Relaxed structures from a DFT study of HCl adsorbed on fluorinated MgO(111), with 13.1 bridging F per nm²

They can include metastable forms and reference structures, such as a clean host or a free molecule. Learned potentials proposed many of the starting structures, and made any amorphous part.

A slab (ClF24HMg36O24), relaxed in r2SCAN+rVV10 with the first 24 atoms held:
86
Lattice="10.2758 0 0 -5.1379 8.8991 0 0 0 24" pbc="T T F"
F 3.424 0.003 5
F 8.561 0.003 5
F 0.855 1.486 5
F 5.992 1.486 5
F -1.715 2.969 5
F 3.424 2.969 5
F 0.855 4.452 5
F 5.992 4.452 5
F -1.714 5.936 5
F 3.424 5.936 5
F -4.283 7.419 5
F 0.855 7.419 5
Mg -0.002 0.003 5.961
Mg 5.136 0.003 5.961
Mg 2.567 1.486 5.961
Mg 7.705 1.486 5.961
Mg -0.002 2.969 5.961
Mg 5.136 2.969 5.961
Mg -2.571 4.452 5.961
Mg 2.567 4.452 5.961
Mg -0.002 5.936 5.961
Mg 5.136 5.936 5.961
Mg -2.571 7.419 5.961
Mg 2.567 7.419 5.961
O 1.711 0.003 7.177
O 6.849 0.003 7.177
O -0.858 1.486 7.176
O 4.28 1.486 7.176
O 1.711 2.969 7.176
O 6.848 2.969 7.177
O -0.858 4.452 7.176
O 4.28 4.452 7.176
O -3.427 5.936 7.176
O 1.711 5.936 7.177
O -0.858 7.419 7.177
O 4.28 7.419 7.177
Mg 3.424 0.002 8.389
Mg 8.561 0.002 8.39
Mg 0.853 1.484 8.386
Mg 5.992 1.485 8.389
Mg -1.715 2.969 8.389
Mg 3.424 2.969 8.384
Mg 0.854 4.453 8.387
Mg 5.994 4.453 8.387
Mg -1.714 5.935 8.389
Mg 3.423 5.936 8.388
Mg -4.283 7.419 8.389
Mg 0.854 7.419 8.39
O -0.001 0.003 9.6
O 5.135 0.004 9.6
O 2.568 1.487 9.599
O 7.705 1.486 9.6
O -0.002 2.968 9.597
O 5.134 2.969 9.6
O -2.571 4.452 9.6
O 2.567 4.451 9.597
O -0.001 5.934 9.601
O 5.137 5.936 9.598
O -2.571 7.419 9.6
O 2.568 7.418 9.601
Mg 1.71 0.002 10.816
Mg 6.848 0.003 10.819
Mg -0.858 1.485 10.817
Mg 4.279 1.487 10.817
Mg 1.71 2.966 10.801
Mg 6.85 2.969 10.816
Mg -0.858 4.452 10.818
Mg 4.282 4.451 10.804
Mg -3.427 5.935 10.817
Mg 1.71 5.937 10.82
Mg -0.859 7.419 10.819
Mg 4.279 7.418 10.819
F 3.422 0.006 11.776
F 8.562 0.003 11.775
F 0.857 1.489 11.774
F 5.99 1.489 11.776
F -1.714 2.969 11.775
F 3.417 2.978 11.784
F 0.862 4.442 11.773
F 5.989 4.451 11.774
F -1.715 5.934 11.775
F 3.427 5.925 11.773
F -4.284 7.418 11.775
F 0.853 7.421 11.772
H 2.378 4.592 14.06
Cl 1.902 5.541 14.776

A slab (ClF24HMg36O24), relaxed in r2SCAN+rVV10 with the first 24 atoms held:
86
Lattice="10.2758 0 0 -5.1379 8.8991 0 0 0 24" pbc="T T F"
F 3.424 0.003 5
F 8.561 0.003 5
F 0.855 1.486 5
F 5.992 1.486 5
F -1.715 2.969 5
F 3.424 2.969 5
F 0.855 4.452 5
F 5.992 4.452 5
F -1.714 5.936 5
F 3.424 5.936 5
F -4.283 7.419 5
F 0.855 7.419 5
Mg -0.002 0.003 5.961
Mg 5.136 0.003 5.961
Mg 2.567 1.486 5.961
Mg 7.705 1.486 5.961
Mg -0.002 2.969 5.961
Mg 5.136 2.969 5.961
Mg -2.571 4.452 5.961
Mg 2.567 4.452 5.961
Mg -0.002 5.936 5.961
Mg 5.136 5.936 5.961
Mg -2.571 7.419 5.961
Mg 2.567 7.419 5.961
O 1.711 0.003 7.177
O 6.848 0.003 7.177
O -0.858 1.486 7.177
O 4.28 1.486 7.177
O 1.711 2.969 7.177
O 6.849 2.969 7.177
O -0.858 4.452 7.177
O 4.28 4.453 7.177
O -3.427 5.936 7.176
O 1.71 5.935 7.176
O -0.859 7.419 7.177
O 4.28 7.419 7.177
Mg 3.425 0.004 8.387
Mg 8.56 0.004 8.388
Mg 0.854 1.487 8.388
Mg 5.993 1.486 8.39
Mg -1.714 2.969 8.39
Mg 3.424 2.969 8.389
Mg 0.854 4.452 8.39
Mg 5.992 4.451 8.387
Mg -1.713 5.935 8.387
Mg 3.422 5.935 8.387
Mg -4.284 7.419 8.385
Mg 0.854 7.419 8.389
O 0 0 9.6
O 5.135 0.003 9.6
O 2.568 1.486 9.598
O 7.705 1.486 9.6
O -0.002 2.968 9.601
O 5.136 2.97 9.6
O -2.571 4.453 9.598
O 2.568 4.453 9.6
O -0.003 5.936 9.6
O 5.138 5.938 9.601
O -2.574 7.419 9.601
O 2.566 7.418 9.597
Mg 1.714 0.008 10.803
Mg 6.848 0.003 10.819
Mg -0.858 1.486 10.823
Mg 4.28 1.486 10.819
Mg 1.711 2.969 10.819
Mg 6.848 2.969 10.819
Mg -0.858 4.453 10.819
Mg 4.279 4.452 10.817
Mg -3.425 5.931 10.806
Mg 1.711 5.936 10.819
Mg -0.857 7.419 10.817
Mg 4.274 7.419 10.805
F 3.418 0 11.774
F 0.859 1.48 11.772
F 5.991 1.486 11.775
F -1.716 2.971 11.775
F 3.424 2.969 11.775
F 0.855 4.453 11.775
F 5.993 4.458 11.775
F -1.719 5.938 11.775
F 3.429 5.939 11.774
F -4.282 7.418 11.791
F 0.854 7.418 11.774
F 3.425 8.897 11.768
H 5.649 7.866 13.772
Cl 5.151 8.44 14.806
